Relaxed structures from a DFT study of Y on Sn's site next to interstitial H in SnO (P4/nmm)

They can include metastable forms, forms that only their symmetry keeps from distorting, and reference structures, such as a clean host or a free molecule. Many lattices were held, and may come from another functional. Learned potentials proposed many of the starting structures, and made any amorphous part.

A supercell with the defect (1 H, 36 O, 35 Sn and 1 Y atoms), relaxed in HSE06:
73
Lattice="-3.8079 3.8079 -9.8774 11.4238 0 0 -3.8079 -11.4238 0" pbc="T T T"
O -4.758 -6.658 -9.866
O 2.848 -6.666 -9.871
O 0.951 -0.952 -9.831
Sn -2.828 -2.88 -8.753
Sn -6.666 -6.665 -8.723
Sn -2.844 -6.66 -8.739
Sn 0.939 -6.662 -8.74
Sn 0.946 -2.882 -8.73
Sn 4.736 -2.876 -8.742
Sn -2.83 0.983 -8.742
Sn 0.952 0.982 -8.721
Sn 4.735 0.978 -8.744
Sn -0.954 -4.76 -6.156
Sn -0.955 -8.594 -6.099
Sn 2.845 -8.557 -6.076
Sn -4.75 -8.547 -6.07
Sn 2.874 -4.757 -6.095
Sn 6.641 -4.763 -6.094
Sn 2.838 -0.972 -6.07
Sn 6.675 -0.964 -6.081
Sn -0.951 -0.924 -6.098
O -0.95 -6.67 -5.029
O -2.866 -4.765 -5.023
O 0.959 -4.757 -5.025
O -0.959 -2.848 -5.027
O 4.765 -0.964 -4.953
O -2.837 -8.557 -4.931
O 0.94 -8.569 -4.928
O 4.753 -8.559 -4.943
O 2.841 -6.653 -4.939
O 6.668 -6.654 -4.926
O 4.759 -4.76 -4.919
O 2.842 -2.862 -4.927
O 6.674 -2.864 -4.937
O -2.84 -0.954 -4.933
O 0.931 -0.962 -4.926
O 2.847 0.932 -4.936
O 6.661 0.948 -4.947
O -0.952 0.973 -4.936
Sn 4.752 -6.667 -3.785
Sn -2.801 -6.612 -3.82
Sn 0.899 -6.614 -3.828
Sn -2.805 -2.908 -3.825
Sn 0.894 -2.909 -3.821
Sn 4.764 -2.851 -3.788
Sn 4.759 0.948 -3.799
Sn 0.949 0.953 -3.785
Sn 8.565 0.951 -3.798
H -0.962 -4.759 -3.111
Sn 2.863 -8.578 -1.176
Sn 6.659 -8.576 -1.157
Sn 2.864 -0.937 -1.159
Sn 6.659 -0.943 -1.168
Sn 10.473 -0.918 -1.151
Sn -0.955 -8.599 -1.15
Sn 2.897 -4.753 -1.143
Sn 6.623 -4.758 -1.14
Y -0.951 -4.756 -1.049
O 2.856 -10.469 -0.02
O 0.968 -8.579 -0.023
O 4.759 -8.586 -0.021
O 8.554 -8.581 -0.001
O -0.952 -6.714 -0.016
O 2.873 -6.681 -0.026
O 6.641 -6.682 -0.009
O 1.016 -4.753 -0.016
O 8.509 -4.76 -0.021
O 2.875 -2.828 -0.011
O 6.641 -2.835 -0.013
O 10.474 -2.799 -0.011
O 0.968 -0.935 -0.014
O 4.764 -0.928 -0.014
O 8.554 -0.943 -0.014

A supercell with the defect (1 H, 36 O, 35 Sn and 1 Y atoms), relaxed in PBEsol:
73
Lattice="-3.8079 3.8079 -9.8774 11.4238 0 0 -3.8079 -11.4238 0" pbc="T T T"
O -4.76 -6.665 -9.867
O 2.849 -6.66 -9.873
O 4.754 -4.771 -9.873
O 0.952 -0.953 -9.823
Sn -6.667 -6.668 -8.708
Sn -2.844 -6.663 -8.725
Sn 0.938 -6.659 -8.727
Sn -2.831 -2.875 -8.736
Sn 0.942 -2.884 -8.713
Sn 4.741 -2.873 -8.721
Sn -2.832 0.984 -8.726
Sn 0.955 0.983 -8.705
Sn 4.738 0.975 -8.725
Sn -0.955 -4.759 -6.191
Sn -0.955 -8.601 -6.117
Sn 2.842 -8.556 -6.089
Sn -4.748 -8.544 -6.082
Sn 2.879 -4.755 -6.109
Sn 6.636 -4.764 -6.109
Sn 2.834 -0.977 -6.082
Sn 6.679 -0.965 -6.093
Sn -0.951 -0.92 -6.113
O -0.952 -6.668 -5.048
O -2.864 -4.767 -5.037
O 0.956 -4.755 -5.038
O -0.961 -2.85 -5.043
O 4.766 -0.965 -4.955
O -2.833 -8.557 -4.927
O 0.936 -8.57 -4.924
O 4.753 -8.559 -4.942
O 2.839 -6.652 -4.937
O 6.667 -6.652 -4.92
O 4.76 -4.76 -4.911
O 2.841 -2.864 -4.92
O 6.675 -2.866 -4.936
O -2.837 -0.953 -4.926
O 0.927 -0.965 -4.921
O 2.845 0.927 -4.937
O 6.661 0.949 -4.946
O -0.952 0.977 -4.934
Sn 4.749 -6.668 -3.767
Sn -2.792 -6.603 -3.809
Sn 0.887 -6.605 -3.817
Sn -2.798 -2.918 -3.813
Sn 0.883 -2.918 -3.807
Sn 4.765 -2.849 -3.769
Sn 4.758 0.946 -3.784
Sn 0.948 0.953 -3.768
Sn 8.565 0.954 -3.779
H -0.961 -4.759 -3.136
Sn -0.955 -8.598 -1.162
Sn 2.858 -8.577 -1.193
Sn 6.664 -8.572 -1.172
Sn 2.898 -4.751 -1.156
Sn 2.865 -0.939 -1.176
Sn 6.664 -0.944 -1.184
Sn 10.472 -0.92 -1.167
Y -0.949 -4.754 -1.054
Sn 6.626 -4.762 -1.149
O 2.855 -10.469 -0.022
O 0.965 -8.58 -0.019
O 4.758 -8.582 -0.027
O -0.949 -6.703 -0.014
O 2.867 -6.678 -0.029
O 6.643 -6.682 -0.002
O 8.517 -4.763 -0.015
O 1.009 -4.748 -0.012
O 2.875 -2.828 -0.01
O 6.646 -2.838 -0.015
O 10.471 -2.807 -0.008
O 0.964 -0.939 -0.018
O 4.768 -0.931 -0.019
O 8.559 -0.942 -0.01

A supercell with the defect (1 H, 36 O, 35 Sn and 1 Y atoms), relaxed in RPBE:
73
Lattice="-3.8079 3.8079 -9.8774 11.4238 0 0 -3.8079 -11.4238 0" pbc="T T T"
O -4.764 -6.667 -9.87
O 4.754 -4.768 -9.866
O -2.799 -0.94 -9.876
O 6.662 0.999 -9.869
O 0.951 -0.954 -9.822
Sn -6.667 -6.671 -8.683
Sn -2.847 -6.667 -8.704
Sn 0.941 -6.656 -8.708
Sn -2.83 -2.88 -8.707
Sn 0.942 -2.887 -8.692
Sn 4.739 -2.869 -8.689
Sn -2.831 0.983 -8.69
Sn 0.955 0.984 -8.683
Sn 4.734 0.975 -8.694
Sn -0.953 -4.761 -6.223
Sn -0.953 -8.599 -6.143
Sn 2.841 -8.559 -6.116
Sn -4.746 -8.541 -6.107
Sn 2.884 -4.753 -6.133
Sn 6.633 -4.766 -6.132
Sn 2.834 -0.977 -6.11
Sn 6.681 -0.963 -6.122
Sn -0.95 -0.917 -6.141
O -0.947 -6.666 -5.051
O -0.962 -2.852 -5.053
O -2.865 -4.769 -5.047
O 0.959 -4.754 -5.046
O 4.766 -0.963 -4.963
O -2.831 -8.553 -4.925
O 0.936 -8.572 -4.921
O 4.752 -8.56 -4.947
O 2.84 -6.654 -4.94
O 6.665 -6.655 -4.914
O 4.76 -4.759 -4.901
O 2.844 -2.861 -4.916
O 6.675 -2.863 -4.939
O -2.835 -0.951 -4.926
O 0.926 -0.965 -4.92
O 2.843 0.927 -4.94
O 6.661 0.948 -4.945
O -0.949 0.98 -4.936
Sn -2.791 -6.602 -3.785
Sn 0.891 -6.605 -3.795
Sn -2.799 -2.917 -3.795
Sn 0.882 -2.918 -3.786
Sn 4.756 0.944 -3.761
Sn 8.566 0.954 -3.757
Sn 4.747 -6.673 -3.74
Sn 4.764 -2.843 -3.744
Sn 0.949 0.954 -3.744
H -0.958 -4.758 -3.126
Sn -0.959 -8.595 -1.184
Sn 2.854 -8.578 -1.221
Sn 6.67 -8.57 -1.198
Sn 6.626 -4.762 -1.175
Sn 2.895 -4.75 -1.177
Sn 2.86 -0.943 -1.203
Sn 6.665 -0.944 -1.211
Sn 10.472 -0.926 -1.189
Y -0.948 -4.753 -1.062
O 2.856 -10.468 -0.024
O 6.66 -10.469 -0.001
O 0.961 -8.582 -0.021
O 4.76 -8.582 -0.038
O -0.949 -6.702 -0.003
O 2.864 -6.68 -0.033
O 6.646 -6.68 -0.001
O 8.516 -4.761 -0.009
O 2.874 -2.828 -0.007
O 6.645 -2.838 -0.019
O 0.962 -0.944 -0.017
O 4.767 -0.932 -0.025
O 8.559 -0.943 -0.008

A supercell with the defect (1 H, 36 O, 35 Sn and 1 Y atoms), relaxed in r2SCAN:
73
Lattice="-3.8079 3.8079 -9.8774 11.4238 0 0 -3.8079 -11.4238 0" pbc="T T T"
O -4.755 -6.661 -9.863
O 2.846 -6.664 -9.87
O 0.948 -0.95 -9.829
Sn -6.668 -6.665 -8.716
Sn -2.841 -6.663 -8.734
Sn 0.937 -6.661 -8.735
Sn -2.831 -2.879 -8.743
Sn 0.946 -2.882 -8.722
Sn 4.739 -2.875 -8.736
Sn -2.837 0.982 -8.737
Sn 0.952 0.981 -8.712
Sn 4.74 0.971 -8.736
Sn -0.954 -4.76 -6.173
Sn -0.951 -8.598 -6.104
Sn 2.842 -8.554 -6.08
Sn -4.75 -8.545 -6.074
Sn 2.876 -4.755 -6.101
Sn 6.64 -4.762 -6.1
Sn 2.841 -0.971 -6.074
Sn 6.675 -0.966 -6.085
Sn -0.953 -0.922 -6.108
O -0.947 -6.671 -5.035
O -2.865 -4.764 -5.029
O 0.957 -4.754 -5.032
O -0.958 -2.847 -5.034
O -2.835 -8.559 -4.93
O 0.938 -8.567 -4.921
O 4.749 -8.554 -4.943
O 6.671 -6.654 -4.919
O 2.838 -6.648 -4.931
O 4.758 -4.758 -4.916
O 2.843 -2.862 -4.919
O 6.678 -2.867 -4.93
O -2.842 -0.953 -4.931
O 0.927 -0.959 -4.928
O 4.765 -0.965 -4.949
O 2.854 0.928 -4.927
O 6.663 0.949 -4.948
O -0.953 0.975 -4.933
Sn 4.752 -6.665 -3.773
Sn -2.796 -6.609 -3.816
Sn 0.895 -6.606 -3.817
Sn -2.801 -2.91 -3.818
Sn 0.888 -2.908 -3.816
Sn 4.763 -2.851 -3.774
Sn 4.763 0.948 -3.786
Sn 0.949 0.952 -3.776
Sn 8.564 0.953 -3.789
H -0.956 -4.76 -3.134
Sn -0.953 -8.601 -1.156
Sn 2.86 -8.574 -1.185
Sn 6.658 -8.575 -1.167
Sn 2.862 -0.939 -1.167
Sn 6.66 -0.949 -1.176
Sn 10.468 -0.918 -1.161
Y -0.95 -4.759 -1.074
Sn 2.895 -4.753 -1.148
Sn 6.623 -4.758 -1.146
O 2.858 -10.472 -0.029
O 0.967 -8.579 -0.021
O 4.756 -8.583 -0.025
O 8.554 -8.582 -0.005
O -0.949 -6.716 -0.014
O 2.873 -6.681 -0.022
O 6.643 -6.682 -0.009
O 1.013 -4.756 -0.013
O 8.51 -4.76 -0.024
O 2.873 -2.829 -0.009
O 6.645 -2.841 -0.007
O 10.473 -2.802 -0.017
O 0.961 -0.933 -0.019
O 4.764 -0.932 -0.018
O 8.552 -0.945 -0.01
